Trigonal Hf5Ga2Ge3 from first principles

Hf5Ga2Ge3 was modelled from Hf5Ga2C3 (R-3m; itself a constructed crystal) by replacing C by Ge.

How was it computed?
We optimised the atoms and lattice with plane-wave r2SCAN in VASP, keeping the symmetry. For comparison we relaxed it with PBEsol (VASP) and the machine-learned potential MACE-MPA-0.

Computing times, on virtual CPUs of a shared AMD EPYC server
Method | k-points | One run
r2SCAN (VASP) | 9×9×9 | 3.9 min on 16 CPUs
PBEsol (VASP) | 9×9×9 | 2.2 min on 16 CPUs
mBEEF (VASP) | 9×9×9 | 5.7 min on 12 CPUs
MACE-MPA-0 | n/a | under 1 s on 1 CPU
One run is the wall time to compute the 10-atom cell from scratch, at fixed geometry with those k-points, plus any analysis of its bands, orbitals and charges, which differs between methods.

The density of states is a broadened average over interpolated bands, and can be 20% or more from the value at the Fermi level itself.

Where are the atoms?
The crystal is trigonal (R-3m). Its primitive cell in POSCAR format:
Hf5Ga2Ge3
1.0
0 1.865 -3.2303
0 -3.7301 0
-16.7736 0 2.1536
Ge Ga Hf
3 2 5
Direct
0 0.5 0.5
0.7308 0.3654 0.0962
0.2692 0.6346 0.9038
0.1981 0.0991 0.2972
0.8019 0.9009 0.7028
0 0 0
0.3958 0.1979 0.5937
0.6042 0.8021 0.4063
0.5413 0.2707 0.812
0.4587 0.7293 0.188

What does the calculation predict?
Property | Method and value
Formation energy (eV/atom) | r2SCAN gives −0.478, PBEsol gives −0.441, MACE-MPA-0 gives −0.399
Volume per atom (Å³) | r2SCAN gives 20.21, PBEsol gives 19.75, MACE-MPA-0 gives 20.38
Bulk modulus (GPa) | MACE-MPA-0 gives 93
Density of states at E_F (states/eV per atom) | r2SCAN gives 0.38, PBEsol gives 0.46

It has no band gap in r2SCAN, and the states at the Fermi level are mainly Hf d.

What is known of its stability?
At 0 K, MACE-MPA-0 finds no imaginary vibration in a supercell of 40 atoms.